Relaxed structures: NbAg2

In NbAg2, a fraction x of the Nb atoms was replaced by Ta. Every composition used one cell of 9 atoms with 3 of these sites, and the atoms and the lattice relaxed.

NbAg2 (P6/mmm), relaxed in SOGGA (VASP):
{"group": "P6/mmm", "cell": {"a": 4.609, "c": 2.681}, "sites": [["Ag", "2d", "1/3", "2/3", 0.5], ["Nb", "1a", 0, 0, 0]]}

NbAg2 (P6/mmm), relaxed in r2SCAN+D3(BJ)+SOC (our DFT code):
{"group": "P6/mmm", "cell": {"a": 4.653, "c": 2.686}, "sites": [["Ag", "2d", "1/3", "2/3", 0.5], ["Nb", "1a", 0, 0, 0]]}

TaNb2Ag6 (R-3m), relaxed in PBEsol (our DFT code):
{"group": "R-3m", "cell": {"a": 8.018, "c": 8.074}, "sites": [["Ag", "18g", 0, 0.3336, 0.5], ["Nb", "6c", 0, 0, 0.3354], ["Ta", "3a", 0, 0, 0]]}

TaNb2Ag6 (R-3m), relaxed in SOGGA (VASP):
{"group": "R-3m", "cell": {"a": 7.979, "c": 8.051}, "sites": [["Ag", "18g", 0, 0.3336, 0.5], ["Nb", "6c", 0, 0, 0.3356], ["Ta", "3a", 0, 0, 0]]}

TaNb2Ag6 (R-3m), relaxed in r2SCAN+D3(BJ)+SOC (our DFT code):
{"group": "R-3m", "cell": {"a": 8.051, "c": 8.063}, "sites": [["Ag", "18g", 0, 0.3337, 0.5], ["Nb", "6c", 0, 0, 0.3355], ["Ta", "3a", 0, 0, 0]]}

TaNb2Ag6 (R-3m), relaxed in HSE06 (our DFT code):
{"group": "R-3m", "cell": {"a": 8.144, "c": 8.073}, "sites": [["Ag", "18g", 0, 0.3337, 0.5], ["Nb", "6c", 0, 0, 0.3366], ["Ta", "3a", 0, 0, 0]]}

Ta2NbAg6 (R-3m), relaxed in PBEsol (our DFT code):
{"group": "R-3m", "cell": {"a": 8.013, "c": 8.081}, "sites": [["Ag", "18f", 0, 0.3331, 0], ["Nb", "3b", 0, 0, 0.5], ["Ta", "6c", 0, 0, 0.1684]]}

Ta2NbAg6 (R-3m), relaxed in SOGGA (VASP):
{"group": "R-3m", "cell": {"a": 7.976, "c": 8.06}, "sites": [["Ag", "18f", 0, 0.3331, 0], ["Nb", "3b", 0, 0, 0.5], ["Ta", "6c", 0, 0, 0.1686]]}

Ta2NbAg6 (R-3m), relaxed in r2SCAN+D3(BJ)+SOC (our DFT code):
{"group": "R-3m", "cell": {"a": 8.043, "c": 8.069}, "sites": [["Ag", "18f", 0, 0.333, 0], ["Nb", "3b", 0, 0, 0.5], ["Ta", "6c", 0, 0, 0.1685]]}

Ta2NbAg6 (R-3m), relaxed in HSE06 (our DFT code):
{"group": "R-3m", "cell": {"a": 8.139, "c": 8.085}, "sites": [["Ag", "18f", 0, 0.3331, 0], ["Nb", "3b", 0, 0, 0.5], ["Ta", "6c", 0, 0, 0.1692]]}

TaAg2 (P6/mmm), relaxed in r2SCAN (our DFT code):
{"group": "P6/mmm", "cell": {"a": 4.674, "c": 2.702}, "sites": [["Ag", "2d", "1/3", "2/3", 0.5], ["Ta", "1a", 0, 0, 0]]}

TaAg2 (P6/mmm), relaxed in PBEsol (our DFT code):
{"group": "P6/mmm", "cell": {"a": 4.625, "c": 2.695}, "sites": [["Ag", "2d", "1/3", "2/3", 0.5], ["Ta", "1a", 0, 0, 0]]}

TaAg2 (P6/mmm), relaxed in SOGGA (VASP):
{"group": "P6/mmm", "cell": {"a": 4.604, "c": 2.688}, "sites": [["Ag", "2d", "1/3", "2/3", 0.5], ["Ta", "1a", 0, 0, 0]]}

TaAg2 (P6/mmm), relaxed in r2SCAN+D3(BJ)+SOC (our DFT code):
{"group": "P6/mmm", "cell": {"a": 4.64, "c": 2.691}, "sites": [["Ag", "2d", "1/3", "2/3", 0.5], ["Ta", "1a", 0, 0, 0]]}

TaAg2 (P6/mmm), relaxed in HSE06 (our DFT code):
{"group": "P6/mmm", "cell": {"a": 4.696, "c": 2.698}, "sites": [["Ag", "2d", "1/3", "2/3", 0.5], ["Ta", "1a", 0, 0, 0]]}
